Relaxed point defects in Zr6O11 (Pmm2)

Each is one defect in a periodic cell, named by the atoms that it adds and removes. Nearby atoms may have rearranged, and its site needn't be the most stable one. Unless it was free, the lattice is the bulk crystal's, which may come from another functional.

Y in place of one Zr atom (O88YZr47, charge -1), loosely relaxed in r2SCAN:
136
Lattice="7.174 -7.2078 0 -7.174 -7.2078 0 0 0 -15.6119" pbc="T T T"
Zr 7.174 -7.207 -15.609
Zr -3.587 -3.604 -15.609
Zr 3.586 -3.604 -15.609
O -0.002 -12.6 -14.594
O -3.615 -8.999 -14.605
O -0.002 -9.006 -14.599
O 3.615 -9 -14.602
O -3.619 -5.416 -14.604
O 0.001 -5.408 -14.599
O 3.612 -5.416 -14.604
O -0.001 -1.813 -14.594
O -1.812 -10.796 -14
O 1.806 -10.793 -14
O -5.428 -7.206 -13.991
O -1.814 -7.205 -14.006
O 1.811 -7.209 -14.005
O 5.425 -7.208 -13.991
O -1.808 -3.618 -14
O 1.809 -3.619 -13.999
Zr 1.796 -12.609 -13.027
Zr -5.378 -9.01 -13.029
Zr -1.792 -9.002 -13.017
Zr 1.785 -9.004 -13.009
Zr 5.377 -9.01 -13.026
Zr -1.789 -5.408 -13.014
Zr 1.788 -5.411 -13.014
Zr 5.376 -5.404 -13.028
O -0.002 -12.444 -11.977
O -3.584 -9.077 -11.985
O 3.581 -9.078 -11.984
O -0.006 -8.889 -11.987
O -0.001 -5.52 -11.985
O -3.583 -5.319 -11.988
O 3.581 -5.32 -11.987
O 0.001 -1.977 -11.978
Zr 0.002 -10.836 -10.456
Zr -3.576 -7.219 -10.483
Zr 3.576 -7.216 -10.481
Zr -0.002 -3.585 -10.456
Zr 0.001 -7.211 -10.431
Zr -3.591 -3.614 -10.433
Zr 3.582 -3.613 -10.432
Y -0.004 -0.003 -10.429
O -3.585 -8.975 -9.428
O -0.001 -9.041 -9.407
O 3.58 -8.976 -9.428
O -3.584 -5.451 -9.432
O -0.004 -5.381 -9.405
O 3.582 -5.45 -9.43
O -0.006 -12.514 -9.315
O 0 -1.908 -9.314
O -1.88 -10.809 -8.877
O 1.876 -10.811 -8.874
O -5.393 -7.21 -8.863
O -1.745 -7.212 -8.888
O 1.742 -7.212 -8.887
O 5.387 -7.213 -8.86
O -1.881 -3.614 -8.875
O 1.877 -3.615 -8.875
Zr -1.783 -12.617 -7.859
Zr 1.782 -12.617 -7.857
Zr -1.796 -9.012 -7.87
Zr 1.793 -9.013 -7.871
Zr -1.795 -5.411 -7.871
Zr 1.794 -5.413 -7.87
Zr -1.784 -1.808 -7.859
Zr 1.778 -1.806 -7.861
O -0.001 -12.635 -6.76
O -3.586 -9.02 -6.808
O -0.001 -9.009 -6.806
O 3.583 -9.019 -6.807
O -3.585 -5.403 -6.809
O -0.001 -5.413 -6.805
O 3.582 -5.401 -6.807
O -0.002 -1.785 -6.759
O -1.786 -10.819 -6.265
O 1.785 -10.818 -6.264
O -5.376 -7.21 -6.255
O -1.797 -7.21 -6.271
O 1.795 -7.209 -6.27
O 5.374 -7.208 -6.253
O -1.787 -3.603 -6.265
O 1.783 -3.603 -6.264
Zr -0.002 -7.21 -5.255
Zr -3.587 -3.605 -5.255
Zr 3.586 -3.605 -5.256
Zr -0.001 -10.82 -5.236
Zr -3.585 -7.211 -5.246
Zr 3.583 -7.209 -5.245
Zr -0.003 -3.598 -5.235
Zr -0.001 -0.002 -5.235
O -0.001 -12.613 -4.176
O -3.587 -9.013 -4.204
O -0.001 -9.011 -4.202
O 3.585 -9.012 -4.203
O -3.587 -5.407 -4.205
O -0.001 -5.408 -4.202
O 3.585 -5.406 -4.203
O -0.001 -1.805 -4.174
O -1.795 -10.814 -3.645
O 1.794 -10.815 -3.645
O -5.381 -7.209 -3.639
O -1.794 -7.209 -3.649
O 1.791 -7.209 -3.649
O 5.38 -7.209 -3.638
O -1.796 -3.605 -3.644
O 1.794 -3.605 -3.645
Zr 1.789 -12.616 -2.625
Zr -1.794 -9.012 -2.636
Zr 1.792 -9.012 -2.636
Zr -1.794 -5.407 -2.636
Zr 1.792 -5.407 -2.635
Zr 5.383 -5.407 -2.624
Zr -1.791 -1.804 -2.625
Zr 1.79 -1.803 -2.625
O -0.001 -12.618 -1.578
O -3.584 -9.01 -1.594
O -0.001 -9.011 -1.593
O 3.582 -9.012 -1.593
O -3.584 -5.405 -1.594
O -0.001 -5.406 -1.593
O 3.582 -5.405 -1.594
O -0.001 -1.799 -1.577
O -1.794 -10.814 -1.024
O 1.793 -10.814 -1.025
O -5.38 -7.208 -1.022
O -1.791 -7.207 -1.031
O 1.79 -7.209 -1.03
O 5.378 -7.209 -1.021
O -1.794 -3.602 -1.024
O 1.792 -3.601 -1.024
Zr 0 -10.808 -0.007
Zr -3.581 -7.207 -0.014
Zr -0.001 -7.206 -0.007
Zr 3.58 -7.207 -0.014
Zr -0.001 -3.606 -0.005

Y in place of one Zr atom (O88YZr47, charge +1), loosely relaxed in r2SCAN:
136
Lattice="7.174 -7.2078 0 -7.174 -7.2078 0 0 0 -15.6119" pbc="T T T"
Zr 3.585 -10.754 -15.601
Zr -0.04 -7.208 -15.563
Zr 3.61 -3.693 -15.605
Y 0.018 -0.029 -15.596
O -0.179 -9.072 -14.587
O -3.649 -9.039 -14.608
O 3.415 -8.904 -14.611
O 3.493 -5.525 -14.587
O -3.677 -5.422 -14.621
O -0.237 -5.337 -14.604
O -0.046 -12.47 -14.477
O -0.066 -2.008 -14.45
O 1.798 -10.764 -14.071
O 1.819 -3.694 -14.088
O -5.41 -7.245 -13.957
O -1.873 -7.226 -13.956
O 5.378 -7.24 -13.98
O -2.069 -10.866 -13.842
O 1.424 -7.199 -13.845
O -2.199 -3.572 -13.768
Zr 1.787 -12.553 -13.15
Zr 1.786 -1.923 -13.144
Zr -1.705 -12.681 -12.986
Zr -1.843 -9.039 -13.019
Zr 1.811 -9.013 -13.022
Zr -1.852 -5.416 -13.017
Zr 1.83 -5.42 -12.99
Zr -1.714 -1.787 -12.954
O -0.022 -5.334 -11.964
O 0.147 -12.985 -11.929
O -0.021 -9.057 -11.941
O 3.58 -8.898 -11.945
O -3.711 -8.782 -11.92
O -3.723 -5.713 -11.936
O 3.614 -5.476 -11.945
O 0.14 -1.626 -11.868
Zr 0.063 -7.168 -10.461
Zr 3.57 -10.753 -10.413
Zr 0.002 -10.696 -10.39
Zr -3.318 -7.198 -10.352
Zr 3.535 -7.196 -10.438
Zr 0.01 -3.633 -10.421
Zr 3.569 -3.622 -10.426
Zr 6.923 -7.204 -10.314
O -0.029 -12.583 -9.389
O -3.53 -9.03 -9.377
O 3.597 -9.025 -9.383
O 0.037 -8.948 -9.382
O -3.549 -5.357 -9.396
O 0.039 -5.407 -9.397
O 3.615 -5.359 -9.388
O -0.026 -1.811 -9.339
O -5.361 -7.201 -9.088
O -1.725 -10.775 -8.891
O 1.788 -10.8 -8.929
O -1.798 -7.188 -8.903
O 1.858 -7.19 -8.897
O 5.372 -7.198 -8.909
O -1.752 -3.607 -8.893
O 1.809 -3.58 -8.935
Zr -5.367 -8.965 -7.905
Zr -5.368 -5.427 -7.918
Zr -1.762 -12.564 -7.832
Zr -1.789 -9.009 -7.807
Zr 1.82 -8.994 -7.819
Zr -1.783 -5.37 -7.814
Zr 1.822 -5.383 -7.836
Zr -1.753 -1.825 -7.817
O 0.033 -12.597 -6.814
O -3.587 -8.998 -6.805
O 0.018 -9.014 -6.794
O 3.614 -9.013 -6.793
O -3.584 -5.406 -6.818
O 0.023 -5.41 -6.804
O 3.61 -5.405 -6.797
O 0.037 -1.806 -6.788
O -5.368 -7.199 -6.392
O -1.782 -10.805 -6.286
O 1.818 -10.792 -6.302
O -1.775 -7.207 -6.284
O 1.815 -7.217 -6.278
O 5.408 -7.206 -6.315
O -1.771 -3.607 -6.281
O 1.817 -3.617 -6.305
Zr -7.154 -7.209 -5.257
Zr -3.592 -7.204 -5.27
Zr 0.036 -10.812 -5.241
Zr 0.021 -7.203 -5.225
Zr 3.622 -7.208 -5.241
Zr -3.58 -3.596 -5.229
Zr 0.041 -3.597 -5.228
Zr 3.591 -3.608 -5.227
O 0.012 -12.617 -4.217
O -3.558 -8.997 -4.214
O 0.031 -9.014 -4.2
O 3.608 -9.007 -4.203
O -3.558 -5.415 -4.218
O 0.041 -5.401 -4.208
O 3.603 -5.408 -4.201
O 0.012 -1.795 -4.204
O 1.816 -10.82 -3.685
O -5.362 -7.208 -3.745
O -1.756 -7.205 -3.656
O 5.411 -7.208 -3.721
O 1.819 -3.593 -3.688
O -1.775 -10.81 -3.647
O 1.812 -7.211 -3.636
O -1.773 -3.605 -3.636
Zr -1.755 -12.634 -2.64
Zr -5.332 -8.987 -2.639
Zr -1.779 -9.006 -2.635
Zr 1.793 -9.032 -2.64
Zr -5.344 -5.433 -2.64
Zr -1.794 -5.407 -2.629
Zr 1.803 -5.398 -2.639
Zr -1.765 -1.781 -2.63
O 0.04 -12.578 -1.601
O -3.545 -9.059 -1.599
O 0.003 -8.995 -1.582
O 3.585 -9.016 -1.609
O 0.002 -5.372 -1.601
O 3.606 -5.397 -1.601
O -3.562 -5.327 -1.605
O 0.047 -1.857 -1.596
O -5.272 -7.21 -1.15
O 5.345 -7.22 -1.162
O 1.806 -10.775 -1.072
O 1.841 -3.63 -1.083
O -1.777 -10.855 -0.984
O -1.807 -7.188 -1.024
O 1.759 -7.171 -0.969
O -1.79 -3.543 -0.95
Zr 0.047 -10.798 -0.072
Zr 3.625 -7.217 -0.119
Zr 0.065 -3.639 -0.103
Zr -3.589 -7.231 -0.021

Y in place of one Zr atom (O88YZr47, atomic moments summing to 0.5 μB), loosely relaxed in r2SCAN:
136
Lattice="7.174 -7.2078 0 -7.174 -7.2078 0 0 0 -15.6119" pbc="T T T"
Zr -0.004 -14.408 -15.581
O 0.012 -12.571 -14.588
O -3.637 -9.008 -14.596
O -0.017 -8.991 -14.601
O 3.637 -8.986 -14.602
O -3.637 -5.397 -14.597
O -0.014 -5.414 -14.6
O 3.639 -5.422 -14.603
O 0.017 -1.832 -14.589
O -1.816 -10.784 -13.983
O 1.806 -10.761 -14.038
O -1.848 -7.2 -13.997
O 1.818 -7.202 -14.025
O 5.471 -7.202 -13.968
O -1.811 -3.618 -13.988
O 1.809 -3.643 -14.039
O -5.451 -7.201 -13.875
Zr 1.794 -12.527 -13.06
Zr 1.792 -1.875 -13.063
Zr -1.79 -12.6 -13.028
Zr -1.807 -8.994 -13.013
Zr 1.784 -8.981 -13.023
Zr -1.804 -5.403 -13.015
Zr 1.785 -5.42 -13.022
Zr -1.791 -1.801 -13.028
O 0.023 -12.503 -11.953
O 3.576 -9.076 -11.984
O -3.619 -8.944 -11.963
O -0.002 -8.874 -11.994
O -0.001 -5.525 -11.992
O -3.611 -5.406 -11.962
O 3.576 -5.304 -11.987
O 0.024 -1.911 -11.953
Zr 3.577 -7.227 -10.488
Zr -0.007 -10.84 -10.447
Zr 3.575 -10.814 -10.425
Zr -3.428 -7.224 -10.404
Zr 0.037 -7.214 -10.434
Y 7.12 -7.215 -10.391
Zr -0.006 -3.591 -10.45
Zr 3.571 -3.639 -10.421
O -3.582 -8.997 -9.407
O -0.014 -9.047 -9.413
O 3.568 -8.975 -9.429
O 3.566 -5.459 -9.433
O -3.587 -5.437 -9.408
O -0.013 -5.38 -9.411
O -0.009 -12.509 -9.303
O -0.01 -1.922 -9.303
O -1.887 -10.822 -8.882
O 1.872 -10.812 -8.89
O -5.416 -7.216 -8.87
O -1.798 -7.214 -8.919
O 1.717 -7.215 -8.896
O 5.394 -7.215 -8.869
O -1.889 -3.609 -8.883
O 1.874 -3.617 -8.889
Zr 1.776 -12.626 -7.857
Zr -1.809 -9.036 -7.856
Zr 1.788 -9.017 -7.865
Zr -1.808 -5.395 -7.858
Zr 1.787 -5.413 -7.865
Zr 1.774 -1.806 -7.856
Zr -1.78 -12.62 -7.84
Zr -1.782 -1.812 -7.844
O -0.004 -12.642 -6.753
O -3.592 -9.025 -6.8
O -0.007 -9.009 -6.812
O 3.579 -9.025 -6.809
O -3.592 -5.4 -6.8
O -0.008 -5.416 -6.811
O 3.579 -5.397 -6.811
O -0.005 -1.783 -6.753
O -1.788 -10.813 -6.275
O 1.778 -10.815 -6.274
O -5.376 -7.212 -6.253
O -1.802 -7.212 -6.287
O 1.794 -7.209 -6.282
O 5.369 -7.211 -6.256
O -1.788 -3.61 -6.276
O 1.777 -3.607 -6.274
Zr 3.579 -10.814 -5.254
Zr -0.004 -7.21 -5.26
Zr 3.577 -3.605 -5.254
Zr -0.001 -10.821 -5.231
Zr -3.582 -7.209 -5.24
Zr 3.576 -7.209 -5.242
Zr -0.002 -3.599 -5.232
Zr -0.003 -0.002 -5.229
O -0.003 -12.615 -4.171
O -3.584 -9.013 -4.199
O 0.001 -9.011 -4.207
O 3.58 -9.013 -4.205
O -3.584 -5.407 -4.2
O 0 -5.408 -4.206
O 3.581 -5.406 -4.205
O -0.002 -1.805 -4.171
O 1.793 -10.818 -3.656
O -1.792 -7.209 -3.657
O 1.792 -7.209 -3.66
O -1.796 -3.603 -3.651
O 1.794 -3.601 -3.656
O -1.796 -10.815 -3.65
O -5.381 -7.209 -3.621
O 5.378 -7.21 -3.636
Zr -1.782 -12.616 -2.627
Zr 1.791 -12.612 -2.619
Zr -1.8 -9.012 -2.643
Zr 1.796 -9.012 -2.647
Zr -1.8 -5.406 -2.643
Zr 1.796 -5.406 -2.647
Zr -1.782 -1.804 -2.626
Zr 1.791 -1.808 -2.619
O 0.003 -12.61 -1.572
O -3.584 -9.005 -1.587
O -0.001 -9.011 -1.599
O 3.587 -9.006 -1.594
O -3.583 -5.407 -1.587
O -0.001 -5.402 -1.598
O 3.586 -5.407 -1.594
O 0.003 -1.802 -1.572
O -1.794 -10.81 -1.028
O 1.797 -10.803 -1.042
O -5.381 -7.205 -0.971
O -1.792 -7.206 -1.031
O 1.79 -7.206 -1.044
O 5.389 -7.205 -1.01
O -1.794 -3.602 -1.029
O 1.798 -3.608 -1.041
Zr 0.003 -10.786 -0.028
Zr 3.59 -10.792 -0.014
Zr -3.569 -7.202 -0.006
Zr 0.003 -7.202 -0.025
Zr 3.58 -7.204 -0.032
Zr 0.002 -3.617 -0.029
Zr 3.59 -3.614 -0.014

One Zr vacancy (O88Zr47), relaxed in r2SCAN:
135
Lattice="7.174 -7.2078 0 0 -14.4156 0 14.3479 -14.4156 -15.6119" pbc="T T T"
Zr 17.937 -18.044 -15.574
Zr 14.347 -14.484 -15.443
O 14.177 -23.397 -14.661
O 14.663 -19.919 -14.716
O 17.829 -30.592 -14.587
O 14.31 -26.973 -14.592
O 17.749 -27.043 -14.569
O 18.101 -23.536 -14.55
O 18.069 -19.896 -14.596
O 14.349 -16.387 -14.577
O 19.659 -28.768 -14.086
O 19.837 -25.486 -14.115
O 16.038 -25.117 -14.095
O 19.63 -32.382 -13.991
O 16.317 -21.749 -13.991
O 16.294 -18.124 -13.961
O 15.807 -28.875 -13.694
O 12.773 -14.482 -13.693
Zr 12.594 -26.951 -13.06
Zr 16.059 -26.915 -13.092
Zr 12.597 -16.481 -13.093
Zr 12.59 -23.364 -13.031
Zr 16.113 -19.952 -13.02
Zr 16.1 -16.382 -13.029
Zr 16.319 -23.464 -12.894
Zr 12.299 -19.921 -12.872
O 14.429 -23.284 -12.06
O 14.239 -20.123 -12.127
O 17.659 -27.735 -11.995
O 14.354 -26.675 -11.962
O 14.313 -16.594 -11.957
O 17.86 -30.606 -11.914
O 18.048 -19.982 -11.911
O 10.978 -15.83 -11.845
Zr 10.792 -25.186 -10.493
Zr 14.338 -21.596 -10.478
Zr 14.291 -25.335 -10.313
Zr 10.951 -21.662 -10.299
Zr 10.766 -17.884 -10.317
Zr 10.54 -14.322 -10.297
Zr 14.441 -17.804 -10.249
O 11.044 -19.737 -9.546
O 14.272 -19.745 -9.471
O 10.816 -23.492 -9.358
O 14.392 -23.444 -9.417
O 10.653 -12.496 -9.372
O 10.599 -16.154 -9.324
O 14.336 -26.99 -9.197
O 14.401 -16.11 -9.2
O 9.026 -18.065 -9.007
O 12.557 -17.843 -9.01
O 12.56 -25.238 -8.937
O 12.579 -21.64 -8.916
O 9.287 -21.544 -8.868
O 12.3 -14.364 -8.888
O 8.913 -14.343 -8.921
O 8.919 -10.733 -8.883
Zr 12.606 -27.052 -7.874
Zr 8.923 -23.298 -7.869
Zr 8.85 -19.833 -7.856
Zr 12.556 -19.735 -7.915
Zr 8.961 -16.216 -7.852
Zr 12.646 -16.08 -7.861
Zr 12.537 -23.452 -7.845
Zr 8.99 -12.525 -7.836
O 10.743 -19.697 -6.91
O 10.764 -23.391 -6.779
O 7.142 -16.151 -6.817
O 10.778 -16.227 -6.801
O 7.187 -12.61 -6.849
O 10.762 -12.59 -6.784
O 7.152 -19.83 -6.681
O 7.193 -8.941 -6.683
O 12.595 -18.018 -6.351
O 12.559 -25.186 -6.295
O 8.962 -21.569 -6.259
O 12.529 -21.538 -6.327
O 8.918 -17.953 -6.341
O 8.976 -14.431 -6.314
O 12.563 -14.404 -6.252
O 8.966 -10.809 -6.274
Zr 10.78 -21.636 -5.261
Zr 10.769 -18.002 -5.336
Zr 7.156 -14.399 -5.303
Zr 10.742 -14.415 -5.256
Zr 10.761 -10.811 -5.254
Zr 7.177 -21.621 -5.173
Zr 7.165 -18.019 -5.228
Zr 7.172 -10.787 -5.25
O 10.774 -19.809 -4.263
O 10.77 -23.418 -4.196
O 7.171 -16.2 -4.232
O 10.742 -16.209 -4.21
O 7.158 -12.599 -4.249
O 10.763 -12.612 -4.193
O 7.176 -19.804 -4.144
O 7.182 -9.016 -4.137
O 5.379 -18.024 -3.661
O 8.967 -18.022 -3.701
O 5.38 -14.417 -3.712
O 8.962 -14.401 -3.687
O 5.366 -10.788 -3.714
O 8.957 -21.623 -3.592
O 8.984 -10.804 -3.648
O 5.4 -7.208 -3.588
Zr 5.372 -16.209 -2.668
Zr 8.993 -16.209 -2.687
Zr 5.366 -12.601 -2.718
Zr 8.999 -12.608 -2.655
Zr 5.389 -19.803 -2.594
Zr 8.931 -19.793 -2.629
Zr 5.404 -9.023 -2.61
Zr 8.953 -9.02 -2.587
O 7.17 -12.601 -1.665
O 7.169 -19.799 -1.568
O 7.183 -16.271 -1.642
O 3.598 -16.171 -1.584
O 3.586 -12.659 -1.612
O 7.173 -9.064 -1.552
O 3.59 -9.025 -1.58
O 3.586 -5.479 -1.573
O 5.405 -14.416 -1.111
O 5.361 -10.859 -1.1
O 1.813 -10.834 -1.082
O 1.795 -7.27 -1.062
O 5.348 -18.029 -1.035
O 1.831 -3.622 -1.028
O 1.765 -14.439 -0.881
O 5.402 -7.262 -0.883
Zr 7.185 -17.98 -0.062
Zr 7.168 -14.454 -0.07
Zr 3.644 -14.438 -0.061
Zr 3.589 -10.867 -0.055
Zr 7.156 -10.939 -0.073
Zr 3.555 -7.264 -0.006
